Relaxed structures: In0.125Ga0.875As/Al0.1875Ga0.8125As0.5625Sb0.4375 on GaAs(001)

Each layer is strained to the substrate's lattice, and an alloy is one quasirandom cell.

A superlattice of the two layers (Al4As37Ga40In4Sb11), relaxed in r2SCAN:
96
Lattice="7.9917 0 0 0 7.9917 0 0 0 35.3824" pbc="T T T"
In 0.031 0.06 0.671
Ga 7.99 3.967 0.687
Ga 4.003 4.015 0.79
Ga 3.961 7.971 0.768
As 6.023 4.076 2.128
As 1.977 3.984 2.178
As 5.925 7.9 2.168
As 2.06 0.013 2.276
Ga 1.99 5.974 3.634
Ga 6.002 5.982 3.638
Ga 2.01 2.019 3.666
In 5.985 2.002 3.657
As 0.001 5.992 5.072
As 3.995 5.977 5.053
As 0.09 1.995 5.155
As 3.908 2.003 5.168
Ga 0.014 4.01 6.524
Ga 3.983 4.016 6.508
Ga 0.017 7.973 6.525
Ga 3.98 7.962 6.511
As 2.015 4.01 7.926
As 5.977 3.997 7.906
As 2.002 7.976 7.945
As 5.99 7.988 7.925
Ga 2.016 2.008 9.332
Ga 5.976 2.01 9.336
Ga 2.013 5.983 9.332
Ga 5.974 5.98 9.336
As 0.005 2.08 10.711
As 0.013 5.914 10.685
As 3.992 1.99 10.788
As 3.976 5.998 10.766
Ga 0.034 4.016 12.185
Ga 3.971 4.008 12.183
In 0.021 7.977 12.223
Ga 3.977 7.975 12.211
As 5.995 4.087 13.53
As 2.008 3.997 13.664
As 5.894 7.891 13.674
As 2.097 0 13.762
Ga 2.026 2.019 15.132
In 5.983 2.042 15.089
Ga 5.958 5.938 15.1
Ga 2.03 5.973 15.137
As 7.972 5.97 16.5
As 0.083 2.008 16.594
As 3.929 2.028 16.637
As 4.012 5.957 16.588
Al 7.917 7.964 17.917
Ga 0.014 4.012 17.983
Ga 4.057 7.99 17.978
Ga 3.984 3.993 18.054
As 6.015 0.02 19.437
As 1.976 3.992 19.444
As 6.016 3.984 19.407
Sb 1.977 7.974 19.502
Ga 6 5.975 20.809
Ga 6.054 2.031 20.886
Ga 1.921 2.111 20.977
Ga 2.002 5.858 20.952
As 7.964 2.087 22.418
Sb 4.009 2.054 22.495
Sb 4.037 5.918 22.498
Sb 7.959 5.952 22.487
Al -0.001 0.154 23.855
Ga 3.994 7.979 24.009
Ga 7.97 3.901 24.077
Ga 4.015 3.985 24.218
Sb 1.949 0.036 25.554
Sb 6.04 0.029 25.554
As 6.035 3.948 25.573
As 1.958 3.952 25.563
Ga 1.887 5.899 27.027
Ga 6.1 5.883 27.013
Al 1.994 2.096 27.147
Ga 5.997 2.091 27.119
As 7.975 2.047 28.544
As 4.014 2.056 28.531
As 7.976 5.941 28.546
Sb 4.007 5.963 28.532
Al 7.9 0.005 29.882
Ga 4.092 0.121 29.99
Ga 7.982 3.988 30.03
Ga 4.004 3.899 30.095
As 6.035 0.049 31.458
Sb 1.974 0.051 31.461
As 1.987 3.93 31.459
As 6.003 3.966 31.479
Ga 5.968 6.001 32.826
Ga 2.043 5.884 32.856
Ga 6.071 2.017 32.961
Ga 1.906 2.097 33.054
Sb 0.012 5.915 34.388
As 7.962 2.112 34.493
Sb 3.997 5.981 34.508
Sb 4.011 2.01 34.561
